Relaxed structures from a DFT study of N2 on Se's site in free-standing monolayer 2H-WSe2

They can include metastable forms and reference structures, such as a clean host or a free molecule. Learned potentials proposed many of the starting structures, and made any amorphous part.

A slab (N2Se71W36, charge +2), relaxed in HSE06:
109
Lattice="19.7233 0 0 -9.8616 17.0809 0 0 0 19" pbc="T T F"
Se -0.003 1.899 7.589
Se 3.3 1.913 7.641
Se -8.225 16.113 7.641
Se 6.581 1.903 7.688
Se 9.865 1.9 7.697
Se 13.154 1.9 7.706
Se 16.446 1.905 7.705
Se -1.645 4.732 7.704
Se 1.655 4.737 7.672
Se 4.938 4.749 7.69
Se 8.225 4.747 7.699
Se 11.508 4.746 7.706
Se 14.791 4.745 7.692
Se -3.286 7.586 7.706
Se 0.009 7.592 7.689
Se 3.298 7.585 7.696
Se 6.581 7.59 7.701
Se 9.864 7.59 7.702
Se 13.149 7.588 7.706
Se -4.931 10.434 7.697
Se -1.641 10.436 7.694
Se 1.651 10.434 7.695
Se 4.939 10.434 7.699
Se 8.222 10.432 7.701
Se 11.506 10.431 7.699
Se -6.576 13.276 7.688
Se -3.285 13.28 7.687
Se 0.004 13.283 7.691
Se 3.294 13.28 7.695
Se 6.585 13.279 7.696
Se 9.861 13.276 7.69
Se -4.931 16.132 7.681
Se -1.638 16.132 7.688
Se 1.647 16.131 7.694
Se 4.935 16.124 7.69
Se 8.23 16.126 7.673
W 0.03 0.027 9.285
W 3.248 0.022 9.313
W 6.574 0.003 9.345
W 1.635 2.808 9.284
W 4.917 2.846 9.345
W -8.224 14.246 9.345
W -4.934 14.232 9.345
W 9.864 0 9.357
W -1.599 2.821 9.354
W 8.218 2.848 9.359
W 11.506 2.847 9.366
W 14.807 2.861 9.363
W 0.012 5.681 9.352
W 3.284 5.679 9.355
W 6.577 5.691 9.361
W 9.864 5.695 9.368
W 13.159 5.688 9.37
W 16.431 5.674 9.363
W -4.931 8.54 9.366
W -1.632 8.537 9.357
W 1.653 8.531 9.356
W 4.936 8.535 9.363
W 8.223 8.537 9.367
W 11.505 8.537 9.367
W -6.576 11.386 9.359
W -3.287 11.385 9.356
W 0.004 11.385 9.355
W 3.294 11.383 9.359
W 6.582 11.385 9.363
W 9.866 11.386 9.361
W -1.644 14.234 9.351
W 1.648 14.232 9.356
W 4.944 14.23 9.357
W 8.23 14.244 9.355
W 3.296 17.072 9.358
W 6.591 17.076 9.353
N -0.013 1.905 10.486
Se 3.246 1.896 10.991
Se 6.563 1.894 11.011
Se 9.859 1.894 11.025
Se 13.153 1.892 11.019
Se 16.429 1.857 11.016
Se 1.635 4.687 10.998
Se 4.93 4.736 11.018
Se 8.218 4.741 11.028
Se 11.506 4.743 11.031
Se 14.798 4.742 11.045
Se -1.612 4.771 11.016
Se -3.281 7.591 11.019
Se 0.015 7.586 11.019
Se 3.291 7.578 11.022
Se 6.577 7.587 11.028
Se 9.863 7.59 11.034
Se 13.151 7.592 11.031
Se -4.929 10.442 11.025
Se -1.639 10.438 11.02
Se 1.648 10.434 11.018
Se 4.935 10.436 11.026
Se 8.223 10.438 11.028
Se 11.508 10.44 11.027
Se -6.577 13.296 11.011
Se -3.29 13.29 11.014
Se 0 13.285 11.017
Se 3.293 13.283 11.019
Se 6.588 13.289 11.022
Se 9.869 13.29 11.018
Se -4.959 16.148 10.988
Se -1.649 16.131 11.014
Se 1.646 16.128 11.02
Se 4.942 16.122 11.02
Se -8.237 16.168 10.991
Se 8.264 16.168 10.998
N -0.657 2.277 11.411

A slab (N2Se71W36, charge -1, net moment 1 μB), relaxed in r2SCAN+rVV10:
109
Lattice="19.7951 0 0 -9.8975 17.143 0 0 0 19" pbc="T T F"
Se 0.001 1.969 7.577
Se 3.293 1.892 7.725
Se 16.504 1.892 7.725
Se -1.667 4.822 7.676
Se 1.669 4.822 7.676
Se 4.949 4.76 7.749
Se 14.848 4.76 7.748
Se -3.306 7.647 7.731
Se 3.307 7.647 7.732
Se 0.001 7.672 7.711
Se -1.652 10.51 7.746
Se 1.653 10.51 7.746
Se -6.594 13.333 7.748
Se 6.595 13.333 7.748
Se 6.582 1.905 7.778
Se 9.898 1.905 7.778
Se 13.214 1.905 7.777
Se 8.247 4.752 7.77
Se 11.549 4.752 7.769
Se 6.597 7.612 7.758
Se 9.898 7.605 7.765
Se 13.199 7.612 7.757
Se -4.951 10.487 7.758
Se 4.952 10.487 7.758
Se 8.24 10.456 7.768
Se 11.556 10.456 7.767
Se 9.898 13.274 7.757
Se -3.31 13.356 7.774
Se 0.001 13.36 7.764
Se 3.311 13.356 7.774
Se -4.99 16.2 7.779
Se -1.661 16.205 7.777
Se 1.662 16.205 7.777
Se 4.992 16.2 7.779
Se -8.36 16.196 7.876
Se 8.361 16.196 7.876
W -1.61 2.917 9.309
W 1.612 2.917 9.309
W 0.001 5.747 9.348
W 3.266 0.018 9.444
W 6.574 0.002 9.44
W 9.898 0.006 9.441
W 13.223 0.002 9.439
W 16.53 0.018 9.444
W 4.905 2.861 9.419
W 8.239 2.855 9.439
W 11.557 2.855 9.439
W 14.891 2.86 9.419
W -3.288 5.739 9.388
W 3.289 5.739 9.388
W 6.589 5.709 9.423
W 9.898 5.705 9.433
W 13.207 5.709 9.422
W -4.943 8.575 9.414
W -1.65 8.593 9.395
W 1.651 8.593 9.395
W 4.944 8.575 9.415
W 8.243 8.552 9.427
W 11.553 8.552 9.427
W -6.589 11.436 9.428
W -3.301 11.438 9.422
W 0.001 11.448 9.417
W 3.302 11.438 9.422
W 6.591 11.436 9.428
W 9.898 11.395 9.431
W 8.258 14.161 9.446
W 11.538 14.161 9.446
W -4.972 14.293 9.439
W -1.651 14.299 9.435
W 1.653 14.299 9.435
W 4.973 14.293 9.439
W 0.001 0.323 9.552
N 0.001 2.176 10.392
Se -1.616 4.769 11.023
Se 1.617 4.769 11.023
Se 0.001 7.626 11.043
Se 3.193 1.943 11.065
Se 6.559 1.915 11.092
Se 9.898 1.909 11.103
Se 13.237 1.915 11.092
Se 16.603 1.943 11.065
Se 4.916 4.77 11.072
Se 8.237 4.761 11.095
Se 11.559 4.761 11.095
Se 14.88 4.77 11.072
Se -3.283 7.626 11.067
Se 3.285 7.627 11.067
Se 6.584 7.612 11.086
Se 9.898 7.609 11.094
Se 13.212 7.612 11.086
Se -4.943 10.473 11.086
Se -1.646 10.483 11.076
Se 1.647 10.483 11.076
Se 4.944 10.473 11.086
Se 8.237 10.451 11.091
Se 11.559 10.451 11.091
Se -6.588 13.315 11.127
Se -3.305 13.341 11.092
Se 0.001 13.342 11.094
Se 3.307 13.342 11.092
Se 6.589 13.315 11.126
Se 9.898 13.261 11.121
Se -8.299 16.14 11.067
Se 8.3 16.141 11.067
Se -4.987 16.205 11.105
Se -1.662 16.201 11.101
Se 1.663 16.201 11.101
Se 4.988 16.205 11.105
N 0.002 1.381 11.423

A slab (N2Se71W36, charge -1, net moment 1 μB), relaxed in r2SCAN+rVV10:
109
Lattice="19.7951 0 0 -9.8975 17.143 0 0 0 19" pbc="T T F"
Se 0.001 1.91 7.397
Se 3.296 1.913 7.526
Se 16.5 1.913 7.525
Se -1.652 4.774 7.511
Se 1.654 4.773 7.511
Se -8.242 16.173 7.497
Se 8.244 16.173 7.497
Se 6.598 1.903 7.566
Se 9.898 1.905 7.584
Se 13.198 1.903 7.566
Se 4.944 4.759 7.568
Se 8.247 4.759 7.583
Se 11.549 4.759 7.583
Se 14.853 4.76 7.568
Se -3.298 7.62 7.569
Se 0.001 7.627 7.557
Se 3.3 7.62 7.569
Se 6.597 7.617 7.582
Se 9.898 7.616 7.586
Se 13.199 7.617 7.582
Se -4.948 10.475 7.582
Se -1.649 10.48 7.577
Se 1.651 10.48 7.577
Se 4.95 10.475 7.582
Se 8.247 10.472 7.579
Se 11.549 10.472 7.579
Se -6.596 13.33 7.563
Se -3.297 13.333 7.575
Se 0.001 13.335 7.58
Se 3.299 13.333 7.575
Se 6.598 13.33 7.563
Se 9.898 13.327 7.554
Se -4.946 16.192 7.556
Se -1.647 16.191 7.577
Se 1.649 16.191 7.577
Se 4.948 16.192 7.556
W 0.002 0.045 9.094
W -1.568 2.853 9.142
W 1.569 2.852 9.143
W 3.266 0.002 9.186
W 6.593 0.003 9.232
W 13.204 0.003 9.232
W 16.53 0.002 9.186
W 4.931 2.845 9.216
W 14.865 2.846 9.216
W 8.239 2.852 9.244
W 11.557 2.852 9.244
W -3.274 5.702 9.219
W 0 5.695 9.193
W 3.275 5.702 9.219
W 6.591 5.71 9.241
W 9.898 5.71 9.249
W 13.205 5.71 9.241
W -4.942 8.566 9.243
W -1.649 8.567 9.232
W 1.65 8.567 9.232
W 4.943 8.566 9.243
W 8.246 8.571 9.247
W 11.55 8.571 9.247
W -6.601 11.436 9.24
W -3.298 11.431 9.242
W 0.001 11.428 9.242
W 3.3 11.431 9.242
W 6.602 11.436 9.24
W 9.898 11.432 9.236
W -8.254 14.305 9.208
W -4.955 14.291 9.229
W -1.651 14.288 9.242
W 1.653 14.288 9.242
W 4.956 14.291 9.229
W 8.255 14.304 9.207
W 0.001 17.141 9.244
N 0.001 1.941 10.375
Se 3.21 1.913 10.842
Se 16.586 1.914 10.842
Se -8.309 16.258 10.841
Se 8.311 16.258 10.84
Se 6.571 1.902 10.899
Se 9.898 1.904 10.906
Se 13.226 1.902 10.899
Se -1.608 4.701 10.865
Se 1.609 4.701 10.865
Se 4.921 4.744 10.886
Se 14.875 4.744 10.886
Se 8.239 4.757 10.908
Se 11.557 4.757 10.908
Se -3.285 7.598 10.898
Se 0.001 7.587 10.881
Se 3.286 7.598 10.898
Se 6.591 7.613 10.908
Se 9.898 7.618 10.911
Se 13.205 7.613 10.908
Se -4.95 10.478 10.904
Se -1.648 10.469 10.903
Se 1.65 10.469 10.903
Se 4.951 10.478 10.904
Se 8.25 10.484 10.906
Se 11.546 10.484 10.906
Se -3.309 13.341 10.902
Se 0.001 13.335 10.906
Se 3.311 13.341 10.902
Se -6.615 13.359 10.891
Se 6.616 13.359 10.891
Se 9.898 13.359 10.881
Se -4.988 16.21 10.876
Se -1.659 16.194 10.905
Se 1.661 16.194 10.905
Se 4.989 16.21 10.876
N 0.002 1.962 11.603

A slab (N2Se71W36, charge -1, net moment 1 μB), relaxed in r2SCAN+rVV10:
109
Lattice="19.7951 0 0 -9.8975 17.143 0 0 0 19" pbc="T T F"
Se 0.083 1.951 7.652
Se 3.332 1.911 7.935
Se 16.41 1.982 7.931
Se -1.653 4.794 7.921
Se 1.673 4.784 7.935
Se 8.273 16.076 7.932
Se -8.221 16.17 7.922
Se 4.896 16.159 7.922
Se 6.611 1.904 7.986
Se 9.892 1.907 8.004
Se 13.174 1.907 7.994
Se 4.969 4.772 7.98
Se 8.256 4.765 8.009
Se 11.545 4.767 8.016
Se 14.83 4.793 7.995
Se -3.3 7.626 8
Se 0.005 7.638 7.973
Se 3.306 7.628 7.986
Se 6.606 7.622 8.009
Se 9.901 7.62 8.02
Se 13.196 7.629 8.015
Se -4.946 10.476 8.012
Se -1.65 10.479 8.002
Se 1.648 10.478 7.997
Se 4.949 10.468 8.005
Se 8.252 10.469 8.016
Se 11.556 10.468 8.015
Se -6.592 13.327 8
Se -3.296 13.329 8.002
Se -0.004 13.33 8
Se 3.29 13.32 8
Se 6.59 13.31 7.994
Se 9.917 13.302 7.995
Se -4.929 16.184 7.973
Se -1.647 16.186 7.997
Se 1.634 16.187 8
W 1.576 2.813 9.53
W 3.3 -0.002 9.608
W 0.101 0.101 9.573
N 18.107 0.929 9.552
W -1.512 2.893 9.573
W 4.955 2.864 9.633
W 14.808 2.893 9.647
W -3.281 5.708 9.647
W 0 5.713 9.608
W 3.31 5.714 9.633
W 8.261 14.233 9.647
W -8.243 14.303 9.647
W 6.493 17.081 9.605
W 6.599 0.002 9.653
W 9.889 0.001 9.666
W 8.242 2.855 9.668
W 11.539 2.853 9.672
W 6.601 5.714 9.666
W 9.898 5.714 9.682
W 13.196 5.727 9.676
W -4.943 8.572 9.677
W -1.64 8.568 9.658
W 1.653 8.569 9.653
W 4.945 8.566 9.668
W 8.249 8.57 9.682
W 11.551 8.572 9.685
W -6.593 11.431 9.677
W -3.295 11.429 9.672
W 0 11.427 9.666
W 3.297 11.418 9.666
W 6.592 11.422 9.672
W 9.91 11.419 9.676
W -4.945 14.293 9.658
W -1.65 14.285 9.666
W 1.643 14.281 9.663
W 4.939 14.297 9.65
W 3.305 17.127 9.65
N 0.111 1.967 10.523
Se 3.227 1.922 11.252
Se 6.575 1.905 11.321
Se 9.889 1.901 11.335
Se 13.202 1.897 11.321
Se 16.488 1.954 11.298
Se -1.599 4.721 11.306
Se 1.629 4.688 11.252
Se 4.935 4.753 11.31
Se 8.241 4.757 11.337
Se 11.551 4.758 11.341
Se 14.862 4.773 11.323
Se -3.279 7.602 11.325
Se 0.01 7.591 11.306
Se 3.288 7.596 11.321
Se 6.592 7.613 11.337
Se 9.898 7.618 11.348
Se 13.205 7.623 11.347
Se -4.941 10.479 11.34
Se -1.644 10.467 11.33
Se 1.647 10.466 11.328
Se 4.943 10.468 11.335
Se 8.248 10.479 11.341
Se 11.556 10.48 11.347
Se -3.303 13.34 11.33
Se -0.001 13.331 11.331
Se 3.3 13.33 11.321
Se 6.596 13.34 11.322
Se 9.916 13.339 11.323
Se -6.602 13.357 11.325
Se -4.966 16.211 11.306
Se -1.659 16.192 11.328
Se 1.648 16.19 11.321
Se 4.932 16.18 11.346
Se 8.288 16.157 11.298
Se -8.257 16.252 11.306

A slab (N2Se71W36, charge -1, net moment 1 μB), relaxed in HSE06:
109
Lattice="19.7233 0 0 -9.8616 17.0809 0 0 0 19" pbc="T T F"
Se 0 1.908 7.396
Se 3.28 1.904 7.514
Se 16.443 1.905 7.514
Se -1.645 4.755 7.502
Se 1.645 4.755 7.502
Se 0 7.6 7.542
Se -6.572 13.279 7.543
Se 6.572 13.279 7.543
Se 9.862 13.275 7.533
Se -8.206 16.109 7.473
Se -4.928 16.131 7.537
Se 4.929 16.132 7.537
Se 8.207 16.11 7.474
Se 6.57 1.897 7.552
Se 9.862 1.898 7.566
Se 13.153 1.897 7.552
Se 4.924 4.741 7.552
Se 8.216 4.741 7.566
Se 11.507 4.741 7.566
Se 14.799 4.742 7.551
Se -3.286 7.59 7.553
Se 3.286 7.59 7.553
Se 6.572 7.588 7.564
Se 9.862 7.587 7.568
Se 13.151 7.588 7.563
Se -4.93 10.435 7.562
Se -1.644 10.441 7.558
Se 1.644 10.441 7.558
Se 4.93 10.435 7.562
Se 8.216 10.432 7.559
Se 11.507 10.432 7.559
Se -3.285 13.284 7.555
Se 0 13.286 7.561
Se 3.286 13.284 7.555
Se -1.642 16.132 7.559
Se 1.643 16.132 7.559
W 0.003 0.032 9.059
W -1.565 2.847 9.138
W 1.565 2.846 9.139
W 6.567 0 9.211
W 13.157 0 9.211
W 4.909 2.837 9.199
W 8.209 2.842 9.223
W 11.514 2.842 9.223
W 14.814 2.838 9.199
W -3.265 5.681 9.202
W 0 5.681 9.179
W 3.265 5.681 9.202
W 6.566 5.688 9.221
W 9.862 5.688 9.227
W 13.158 5.688 9.22
W -4.926 8.535 9.221
W -1.642 8.537 9.212
W 1.642 8.537 9.212
W 4.926 8.535 9.221
W 8.216 8.538 9.225
W 11.508 8.538 9.225
W -6.577 11.391 9.216
W -3.287 11.389 9.22
W 0 11.387 9.22
W 3.287 11.389 9.22
W 6.577 11.392 9.216
W 9.862 11.388 9.211
W -8.225 14.25 9.182
W -4.936 14.238 9.205
W -1.646 14.235 9.22
W 1.646 14.235 9.22
W 4.937 14.238 9.205
W 8.225 14.249 9.182
W -6.606 17.077 9.165
W 0 17.079 9.223
W 6.606 17.078 9.165
N 0 1.991 10.389
Se 3.203 1.899 10.823
Se 16.52 1.901 10.823
Se -1.607 4.693 10.848
Se 1.606 4.693 10.848
Se -8.283 16.196 10.812
Se 8.284 16.197 10.81
Se 6.546 1.895 10.873
Se 9.862 1.896 10.882
Se 13.177 1.895 10.873
Se 4.904 4.728 10.866
Se 8.209 4.739 10.883
Se 11.514 4.739 10.883
Se 14.819 4.728 10.866
Se -3.275 7.573 10.873
Se 0 7.566 10.861
Se 3.275 7.573 10.873
Se 6.567 7.586 10.883
Se 9.862 7.59 10.885
Se 13.156 7.586 10.883
Se -4.933 10.44 10.879
Se -1.644 10.433 10.878
Se 1.644 10.433 10.878
Se 4.933 10.44 10.879
Se 8.22 10.445 10.878
Se 11.504 10.445 10.878
Se -6.593 13.309 10.863
Se -3.298 13.292 10.876
Se 0 13.287 10.88
Se 3.299 13.292 10.876
Se 6.593 13.309 10.863
Se 9.862 13.308 10.851
Se -4.97 16.147 10.851
Se -1.654 16.134 10.879
Se 1.654 16.134 10.879
Se 4.97 16.147 10.851
N 0.002 1.983 11.604

A slab (N2Se71W36, charge -1, net moment 1 μB), relaxed in HSE06:
109
Lattice="19.7233 0 0 -9.8616 17.0809 0 0 0 19" pbc="T T F"
Se 0.08 1.944 7.663
Se 3.317 1.906 7.935
Se 16.357 1.975 7.937
Se -1.646 4.781 7.917
Se 1.666 4.766 7.935
Se 8.246 16.025 7.938
Se -8.188 16.111 7.918
Se 4.877 16.1 7.919
Se 6.587 1.899 7.982
Se 9.857 1.902 8
Se 13.129 1.902 7.991
Se 8.227 4.749 8.004
Se 4.951 4.756 7.977
Se 11.504 4.751 8.011
Se 14.777 4.777 7.989
Se -3.288 7.6 7.996
Se 0.007 7.612 7.97
Se 3.295 7.601 7.982
Se 6.583 7.596 8.004
Se 9.866 7.594 8.014
Se 13.148 7.603 8.009
Se -4.927 10.44 8.007
Se -1.643 10.443 7.997
Se 1.644 10.442 7.993
Se 4.932 10.432 8
Se 8.223 10.434 8.011
Se 11.515 10.432 8.009
Se -6.567 13.28 7.996
Se -3.283 13.283 7.997
Se -0.003 13.283 7.995
Se 3.279 13.273 7.996
Se 6.569 13.265 7.991
Se 9.882 13.255 7.99
Se -4.909 16.127 7.97
Se -1.64 16.129 7.993
Se 1.629 16.13 7.996
W 1.57 2.804 9.53
W 6.576 0.003 9.645
W 0.106 0.096 9.568
N 18.046 0.93 9.551
W -1.508 2.89 9.568
W 4.938 2.857 9.627
W 14.755 2.886 9.64
W -3.27 5.689 9.64
W -0.001 5.696 9.602
W 3.3 5.694 9.627
W -1.634 8.54 9.65
W 1.648 8.54 9.645
W -4.926 14.242 9.65
W 4.921 14.246 9.644
W 8.234 14.181 9.641
W -8.213 14.25 9.64
W 6.469 17.02 9.6
W -6.572 17.078 9.602
W 3.293 17.066 9.643
W 9.854 0.003 9.658
W 8.214 2.846 9.66
W 11.498 2.844 9.663
W 6.578 5.695 9.658
W 9.863 5.695 9.672
W 13.149 5.709 9.667
W -4.925 8.543 9.667
W 4.929 8.536 9.66
W 8.221 8.54 9.672
W 11.51 8.543 9.676
W -6.569 11.39 9.668
W -3.283 11.389 9.663
W 0.001 11.387 9.658
W 3.286 11.378 9.658
W 6.569 11.382 9.664
W 9.876 11.379 9.667
W -1.643 14.234 9.657
W 1.638 14.231 9.655
N 0.109 1.961 10.516
Se 3.218 1.916 11.244
Se 1.624 4.675 11.244
Se 6.552 1.9 11.309
Se 9.854 1.897 11.323
Se 13.155 1.893 11.31
Se 16.432 1.948 11.281
Se -1.595 4.712 11.298
Se 4.92 4.738 11.3
Se 8.213 4.742 11.325
Se 11.51 4.743 11.328
Se 14.807 4.759 11.312
Se -3.268 7.577 11.312
Se 0.011 7.567 11.295
Se 3.278 7.571 11.309
Se 6.57 7.587 11.325
Se 9.863 7.592 11.335
Se 13.158 7.597 11.335
Se -4.922 10.443 11.328
Se -1.638 10.432 11.318
Se 1.642 10.429 11.316
Se 4.926 10.432 11.324
Se 8.219 10.443 11.328
Se 11.515 10.442 11.335
Se -6.576 13.308 11.313
Se -3.29 13.293 11.318
Se 0 13.285 11.319
Se 3.288 13.283 11.31
Se 6.573 13.293 11.311
Se 9.881 13.29 11.313
Se -1.652 16.135 11.316
Se 1.642 16.133 11.31
Se 4.913 16.121 11.337
Se 8.26 16.103 11.282
Se -8.221 16.19 11.299
Se -4.946 16.153 11.295

A slab (N2Se71W36, charge -2), relaxed in r2SCAN+rVV10:
109
Lattice="19.7951 0 0 -9.8975 17.143 0 0 0 19" pbc="T T F"
Se 0.025 1.891 7.071
Se 3.312 1.923 7.167
Se 6.606 1.907 7.237
Se 1.667 4.815 7.156
Se 4.962 4.769 7.231
Se -0.014 7.608 7.247
Se 3.303 7.632 7.243
Se -6.596 13.326 7.237
Se 6.59 13.324 7.243
Se 9.898 13.319 7.231
Se 8.211 16.15 7.156
Se -8.257 16.171 7.167
Se -4.952 16.193 7.223
Se 4.951 16.208 7.248
Se 9.907 1.906 7.269
Se 13.215 1.902 7.263
Se 8.26 4.76 7.264
Se 11.561 4.756 7.286
Se 14.854 4.758 7.288
Se -3.287 7.605 7.262
Se 6.605 7.621 7.257
Se 9.908 7.613 7.273
Se 13.209 7.611 7.286
Se -4.945 10.468 7.269
Se -1.652 10.474 7.266
Se 1.645 10.478 7.252
Se 4.948 10.477 7.255
Se 8.25 10.47 7.257
Se 11.555 10.467 7.264
Se -3.299 13.332 7.253
Se -0.002 13.335 7.257
Se 3.296 13.337 7.252
Se -1.648 16.192 7.253
Se 1.651 16.194 7.266
Se 16.59 1.965 7.356
Se -1.654 4.651 7.356
W 19.72 0.016 8.747
W 1.598 2.915 8.747
W 3.262 0.022 8.841
W 6.585 0.004 8.901
W 13.203 0.002 8.928
W 11.559 2.839 8.941
W 4.936 2.856 8.877
W 8.24 2.851 8.922
W 14.815 2.87 8.95
W 0.057 5.699 8.896
W 3.295 5.708 8.885
W 6.599 5.713 8.914
W 9.9 5.71 8.938
W 16.47 5.735 8.949
W -4.927 8.57 8.941
W -1.648 8.565 8.928
W 1.644 8.569 8.909
W 4.949 8.571 8.916
W 8.25 8.57 8.927
W 11.553 8.572 8.938
W -6.597 11.439 8.922
W -3.3 11.435 8.926
W 0.001 11.432 8.921
W 3.297 11.43 8.916
W 6.599 11.429 8.916
W 9.899 11.429 8.914
W -8.253 14.298 8.877
W -4.959 14.296 8.901
W -1.655 14.289 8.919
W 1.648 14.284 8.922
W 4.948 14.293 8.909
W 8.252 14.293 8.884
W -0.006 17.141 8.926
W 6.64 17.102 8.896
W 13.21 5.707 8.952
W -1.271 2.638 9.087
Se 3.176 1.935 10.479
Se 1.648 4.699 10.546
Se -5.004 16.223 10.538
Se 8.302 16.224 10.546
Se -8.335 16.282 10.479
Se 6.559 1.903 10.567
Se 9.887 1.899 10.592
Se 13.201 1.886 10.619
Se 16.551 1.892 10.571
Se -1.611 4.721 10.57
Se 4.933 4.747 10.554
Se 8.237 4.755 10.588
Se 11.547 4.753 10.604
Se 14.86 4.754 10.621
Se -3.281 7.625 10.619
Se 0.012 7.591 10.573
Se 3.292 7.601 10.566
Se 6.593 7.615 10.583
Se 9.898 7.619 10.597
Se 13.205 7.624 10.604
Se -4.949 10.488 10.592
Se -1.646 10.479 10.587
Se 1.65 10.469 10.579
Se 4.948 10.477 10.579
Se 8.25 10.484 10.583
Se 11.548 10.49 10.588
Se -0.005 13.336 10.584
Se 3.306 13.337 10.579
Se 6.611 13.349 10.566
Se -6.616 13.369 10.567
Se -3.315 13.351 10.579
Se 9.903 13.355 10.554
Se -1.672 16.196 10.579
Se 1.649 16.187 10.587
Se 4.979 16.194 10.573
N -0.36 2.114 10.871
N -0.031 1.924 11.929

A slab (N2Se71W36, charge -2), relaxed in r2SCAN+rVV10:
109
Lattice="19.7951 0 0 -9.8975 17.143 0 0 0 19" pbc="T T F"
Se 0.124 1.976 7.62
Se 3.35 1.901 7.924
Se 1.673 4.806 7.925
Se 6.618 1.899 7.99
Se 9.895 1.901 8.014
Se 13.174 1.903 8.016
Se 16.403 1.983 7.965
Se -1.656 4.771 7.959
Se 4.969 4.772 7.98
Se 8.258 4.763 8.012
Se 11.546 4.765 8.024
Se 14.832 4.792 8.014
Se -3.299 7.621 8.016
Se 0 7.644 7.981
Se 3.305 7.637 7.99
Se 6.606 7.625 8.012
Se 9.903 7.621 8.026
Se 13.2 7.632 8.024
Se -4.944 10.478 8.027
Se -1.651 10.48 8.017
Se 1.648 10.485 8.009
Se 4.946 10.474 8.014
Se 8.251 10.472 8.025
Se 11.561 10.47 8.024
Se -6.595 13.331 8.016
Se -3.295 13.329 8.017
Se 0 13.332 8.016
Se 3.294 13.329 8.02
Se 6.587 13.313 8.016
Se 9.918 13.303 8.014
Se 8.271 16.068 7.966
Se -8.243 16.178 7.96
Se -4.926 16.176 7.981
Se -1.642 16.182 8.009
Se 1.644 16.186 8.02
Se 4.922 16.173 7.974
W 1.611 2.833 9.501
W 0.059 0.147 9.619
W -1.493 2.834 9.618
W 4.961 2.861 9.631
W 0.005 5.723 9.613
W 3.31 5.72 9.631
W -6.588 17.141 9.613
W 9.891 -0.001 9.68
N 18.112 0.932 9.658
W 8.244 2.854 9.673
W 11.533 2.853 9.684
W 14.794 2.899 9.672
W -3.288 5.714 9.671
W 6.601 5.714 9.666
W 9.897 5.714 9.686
W 13.192 5.733 9.686
W -4.94 8.574 9.69
W -1.641 8.57 9.672
W 1.651 8.573 9.661
W 4.945 8.568 9.673
W 8.249 8.569 9.686
W 11.553 8.573 9.693
W -6.59 11.433 9.69
W -3.294 11.43 9.686
W 0 11.428 9.68
W 3.296 11.421 9.68
W 6.589 11.417 9.684
W 9.913 11.413 9.686
W 8.26 14.217 9.672
W -8.242 14.293 9.671
W -4.944 14.292 9.672
W -1.648 14.284 9.68
W 1.644 14.281 9.683
W 4.939 14.295 9.68
W -3.296 17.141 9.661
W 3.303 17.127 9.68
W 6.526 17.1 9.663
N 0.156 1.994 10.523
Se 3.233 1.926 11.246
Se 1.636 4.692 11.245
Se 6.575 1.905 11.324
Se 9.884 1.902 11.345
Se 13.19 1.903 11.343
Se -1.595 4.716 11.313
Se 4.934 4.752 11.306
Se 8.238 4.758 11.339
Se 11.546 4.762 11.349
Se 14.849 4.783 11.34
Se -3.279 7.607 11.343
Se 0.012 7.592 11.317
Se 3.289 7.597 11.324
Se 6.592 7.611 11.339
Se -1.643 10.468 11.344
Se 1.647 10.464 11.339
Se 4.941 10.464 11.345
Se 8.249 10.473 11.349
Se -3.302 13.341 11.344
Se -0.002 13.331 11.347
Se 3.297 13.327 11.343
Se 6.595 13.326 11.343
Se 9.919 13.323 11.34
Se -6.598 13.355 11.344
Se -4.965 16.213 11.317
Se -1.66 16.192 11.339
Se 1.644 16.19 11.343
Se -8.26 16.259 11.313
Se 16.425 1.985 11.38
Se 9.897 7.617 11.352
Se 13.204 7.627 11.357
Se -4.94 10.48 11.354
Se 11.558 10.476 11.357
Se 8.284 16.088 11.379
Se 4.933 16.18 11.377
